Relaxed point defects in LaMn2Ge2 (I4/mmm)

Each is one defect in a periodic cell, named by the atoms that it adds and removes. Nearby atoms may have rearranged, and its site needn't be the most stable one. Unless it was free, the lattice is the bulk crystal's, which may come from another functional.

One La vacancy (Ge40La19Mn40), relaxed in r2SCAN:
99
Lattice="-4.2354 -8.4707 0 8.4707 -4.2354 0 -12.7061 -8.4707 22.0007" pbc="T T T"
Ge 2.117 -10.59 1.3
Ge -2.117 -6.351 1.301
Ge 2.12 -6.354 1.3
Ge 6.353 -6.353 1.283
Ge 2.116 -2.117 1.3
Mn 2.117 -12.708 2.707
Mn -0.001 -10.588 2.714
Mn 4.235 -10.588 2.714
Mn -2.117 -8.469 2.712
Mn 2.117 -8.472 2.713
Mn 0.002 -6.354 2.714
Mn 4.238 -6.354 2.709
Mn -2.117 -4.233 2.708
Mn 2.118 -4.235 2.712
Mn -0.003 -2.117 2.709
Ge 0.001 -12.708 4.159
Ge -4.237 -8.471 4.16
Ge -0.001 -8.471 4.164
Ge 4.237 -8.469 4.16
Ge -0.001 -4.234 4.16
La -6.353 -10.588 5.505
La -2.118 -10.589 5.5
La 2.118 -10.588 5.501
La -2.118 -6.353 5.495
La 2.118 -6.353 5.5
Ge -4.237 -12.708 6.84
Ge 0.001 -12.706 6.837
Ge -4.233 -8.47 6.841
Ge -0.001 -8.469 6.841
Ge -4.234 -4.237 6.84
Mn -6.354 -12.709 8.293
Mn -2.117 -12.705 8.287
Mn -8.472 -10.588 8.286
Mn -4.235 -10.589 8.287
Mn 0.001 -10.589 8.286
Mn -6.353 -8.472 8.288
Mn -2.117 -8.469 8.293
Mn 2.118 -8.471 8.288
Mn -4.233 -6.353 8.291
Mn -0.002 -6.352 8.291
Ge -2.12 -14.823 9.7
Ge -6.354 -10.591 9.7
Ge -2.117 -10.587 9.7
Ge -6.351 -6.354 9.7
Ge -2.118 -6.353 9.718
La -8.475 -12.704 11.015
La -4.234 -12.702 11.015
La -8.471 -8.471 11.009
La -4.237 -8.475 11.016
La 0.004 -8.472 11.016
Ge -6.353 -14.824 12.315
Ge -2.127 -14.821 12.319
Ge -6.356 -10.597 12.32
Ge -2.115 -10.58 12.319
Ge -6.344 -6.356 12.32
Mn -10.589 -12.706 13.72
Mn -2.115 -12.697 13.722
Mn -8.48 -10.585 13.724
Mn -4.235 -10.589 13.721
Mn -6.357 -8.48 13.722
Mn -8.462 -6.357 13.724
Mn -8.458 -14.823 13.76
Mn -4.249 -14.824 13.761
Mn -6.352 -12.719 13.759
Mn -2.119 -8.458 13.759
Ge -4.227 -16.953 15.175
Ge -8.481 -12.694 15.175
Ge -4.224 -12.697 15.175
Ge -8.471 -8.471 15.166
Ge -4.248 -8.481 15.175
La -10.547 -14.82 16.5
La -10.63 -10.592 16.501
La -6.349 -10.63 16.5
La -2.122 -10.547 16.501
Ge -8.483 -16.951 17.826
Ge -12.696 -12.718 17.826
Ge -8.48 -12.695 17.826
Ge -4.223 -12.696 17.826
Ge -8.47 -8.471 17.835
Mn -6.354 -16.929 19.242
Mn -8.457 -14.823 19.241
Mn -4.249 -14.824 19.241
Mn -6.352 -12.719 19.242
Mn -8.471 -19.059 19.28
Mn -10.592 -16.951 19.279
Mn -12.697 -14.827 19.277
Mn -10.588 -12.706 19.281
Mn -8.479 -10.585 19.277
Mn -10.585 -8.462 19.279
Ge -10.591 -19.068 20.682
Ge -14.821 -14.815 20.681
Ge -10.579 -14.826 20.682
Ge -6.353 -14.824 20.687
Ge -10.597 -10.586 20.681
La -12.706 -16.941 21.992
La -8.472 -16.945 21.986
La -12.702 -12.708 21.986
La -8.474 -12.704 21.986
La -4.233 -12.702 21.986

One Mn vacancy (Ge40La20Mn39, net moment 4.2 μB), relaxed in r2SCAN:
99
Lattice="-4.2354 -8.4707 0 8.4707 -4.2354 0 -12.7061 -8.4707 22.0007" pbc="T T T"
La 0 -8.471 0.018
La -0.002 -4.234 0.014
La 4.237 -4.237 0.014
La 4.237 -8.496 0.065
La -4.236 -8.446 0.065
Ge 6.354 -6.353 1.314
Ge 2.116 -6.345 1.315
Ge 2.12 -2.125 1.315
Ge 2.189 -10.588 1.367
Ge -2.187 -6.354 1.365
Mn 2.096 -12.727 2.724
Mn 0.026 -10.587 2.697
Mn -2.1 -8.497 2.722
Mn 2.1 -8.444 2.722
Mn -0.026 -6.353 2.696
Mn 4.231 -6.368 2.739
Mn -2.096 -4.214 2.724
Mn 2.118 -4.235 2.721
Mn 0.004 -2.101 2.74
Ge 4.236 -8.502 4.131
Ge -4.236 -8.436 4.131
Ge -0.01 -12.698 4.161
Ge 0 -8.47 4.16
Ge 0.009 -4.242 4.16
La 2.149 -10.586 5.436
La -2.15 -6.355 5.435
La -6.353 -10.588 5.487
La -2.117 -10.588 5.49
La 2.117 -6.353 5.49
Ge -4.239 -12.707 6.826
Ge 0.003 -12.705 6.827
Ge -4.235 -8.472 6.798
Ge 0 -8.47 6.82
Ge -4.237 -4.234 6.796
Mn -6.363 -12.71 8.265
Mn -2.118 -12.707 8.274
Mn -8.471 -10.595 8.269
Mn -4.235 -10.583 8.269
Mn 0.006 -10.586 8.269
Mn -6.344 -8.468 8.265
Mn -2.123 -8.468 8.263
Mn 2.123 -8.475 8.263
Mn -4.235 -6.352 8.254
Mn -0.006 -6.355 8.269
Ge -2.119 -14.827 9.678
Ge -6.354 -10.589 9.678
Ge -2.118 -10.587 9.678
Ge -6.348 -6.353 9.681
Ge -2.124 -6.354 9.681
La -8.472 -12.705 10.998
La -4.236 -12.706 10.994
La 0 -12.706 10.995
La -4.235 -8.472 10.997
La 0 -8.471 10.996
Ge -6.354 -14.824 12.31
Ge -2.119 -14.824 12.31
Ge -6.353 -10.588 12.31
Ge -2.118 -10.589 12.311
Ge -6.352 -6.353 12.309
Mn -8.471 -14.825 13.723
Mn -4.237 -14.824 13.723
Mn -10.588 -12.705 13.723
Mn -6.353 -12.705 13.723
Mn -2.119 -12.706 13.721
Mn -8.472 -10.589 13.725
Mn -4.236 -10.589 13.725
Mn 0 -10.588 13.723
Mn -6.353 -8.471 13.722
Mn -2.118 -8.472 13.723
Ge -4.236 -16.941 15.173
Ge -8.471 -12.707 15.174
Ge -4.236 -12.706 15.174
Ge -8.472 -8.47 15.172
Ge -4.236 -8.472 15.175
La -10.589 -14.824 16.513
La -6.353 -14.824 16.514
La -10.588 -10.588 16.513
La -6.353 -10.588 16.507
La -2.118 -10.589 16.507
Ge -8.471 -16.947 17.857
Ge -12.708 -12.704 17.854
Ge -8.468 -12.709 17.854
Ge -4.234 -12.702 17.856
Ge -8.47 -8.471 17.851
Mn -8.47 -19.06 19.319
Mn -10.589 -16.955 19.305
Mn -6.355 -16.95 19.305
Mn -12.712 -14.825 19.293
Mn -8.47 -14.83 19.302
Mn -10.588 -12.706 19.299
Mn -6.35 -12.698 19.306
Mn -12.706 -10.583 19.302
Mn -8.464 -10.588 19.294
Mn -10.588 -8.459 19.305
Ge -14.816 -14.824 20.75
Ge -10.589 -14.829 20.702
Ge -6.353 -14.824 20.706
Ge -10.588 -10.584 20.702
Ge -10.595 -19.06 20.75

One Ge vacancy (Ge39La20Mn40), relaxed in r2SCAN:
99
Lattice="-4.2354 -8.4707 0 8.4707 -4.2354 0 -12.7061 -8.4707 22.0007" pbc="T T T"
La -4.226 -8.457 0.021
La 4.226 -8.484 0.022
La 0.013 -4.245 0.022
La 4.223 -4.226 0.022
Ge 6.353 -6.353 1.209
Ge 2.117 -10.592 1.305
Ge 2.122 -6.354 1.305
Ge -2.117 -6.349 1.305
Ge 2.114 -2.117 1.305
Mn 2.118 -12.733 2.705
Mn -0.001 -10.588 2.711
Mn 4.235 -10.589 2.712
Mn -2.118 -8.47 2.709
Mn 2.118 -8.472 2.709
Mn 0.001 -6.353 2.711
Mn 4.263 -6.353 2.706
Mn -2.118 -4.207 2.705
Mn 2.118 -4.235 2.711
Mn -0.028 -2.118 2.706
Ge -0.002 -12.704 4.159
Ge -4.234 -8.468 4.159
Ge -0.001 -8.47 4.156
Ge 4.233 -8.472 4.159
Ge 0.001 -4.237 4.159
La -6.353 -10.588 5.482
La -2.117 -10.589 5.491
La 2.118 -10.587 5.492
La -2.119 -6.354 5.49
La 2.117 -6.352 5.491
Ge -4.235 -12.707 6.825
Ge 0 -12.706 6.825
Ge -4.234 -8.47 6.825
Ge 0 -8.471 6.822
Ge -4.235 -4.236 6.825
Mn -6.353 -12.705 8.273
Mn -2.117 -12.706 8.275
Mn -8.471 -10.589 8.271
Mn -4.235 -10.588 8.271
Mn 0 -10.588 8.273
Mn -6.353 -8.472 8.272
Mn -2.117 -8.472 8.275
Mn 2.117 -8.47 8.274
Mn -4.236 -6.353 8.275
Mn 0.001 -6.354 8.273
Ge -2.118 -14.824 9.681
Ge -6.354 -10.589 9.681
Ge -2.119 -10.589 9.681
Ge -6.354 -6.353 9.68
Ge -2.118 -6.353 9.682
La -8.472 -12.705 10.994
La -4.234 -12.706 10.994
La -0.001 -12.705 10.993
La -4.236 -8.471 10.994
La 0 -8.472 10.994
Ge -6.353 -14.823 12.303
Ge -2.119 -14.824 12.308
Ge -6.353 -10.59 12.305
Ge -2.118 -10.587 12.308
Ge -6.352 -6.353 12.307
Mn -8.469 -14.825 13.718
Mn -4.238 -14.823 13.718
Mn -10.589 -12.706 13.712
Mn -6.354 -12.709 13.717
Mn -2.115 -12.706 13.715
Mn -8.471 -10.585 13.715
Mn -4.236 -10.588 13.713
Mn -0.001 -10.591 13.716
Mn -6.356 -8.47 13.713
Mn -2.118 -8.468 13.717
Ge -4.232 -16.944 15.162
Ge -8.475 -12.703 15.162
Ge -4.234 -12.701 15.162
Ge -8.471 -8.471 15.171
Ge -4.239 -8.475 15.162
La -10.581 -14.828 16.493
La -6.353 -14.824 16.507
La -10.596 -10.584 16.493
La -6.357 -10.595 16.494
La -2.114 -10.581 16.493
Ge -8.472 -16.947 17.826
Ge -12.701 -12.709 17.826
Ge -8.476 -12.704 17.826
Ge -4.233 -12.701 17.827
Ge -8.47 -8.471 17.841
Mn -8.47 -19.059 19.278
Mn -10.582 -16.971 19.283
Mn -6.352 -16.806 19.289
Mn -12.675 -14.818 19.281
Mn -8.335 -14.825 19.286
Mn -4.371 -14.823 19.286
Mn -6.354 -12.843 19.288
Mn -10.589 -12.706 19.279
Mn -8.5 -10.595 19.281
Mn -10.595 -8.442 19.282
Ge -10.597 -19.125 20.664
Ge -14.815 -14.759 20.664
Ge -10.523 -14.832 20.665
Ge -10.654 -10.58 20.665
La -12.706 -16.942 21.992
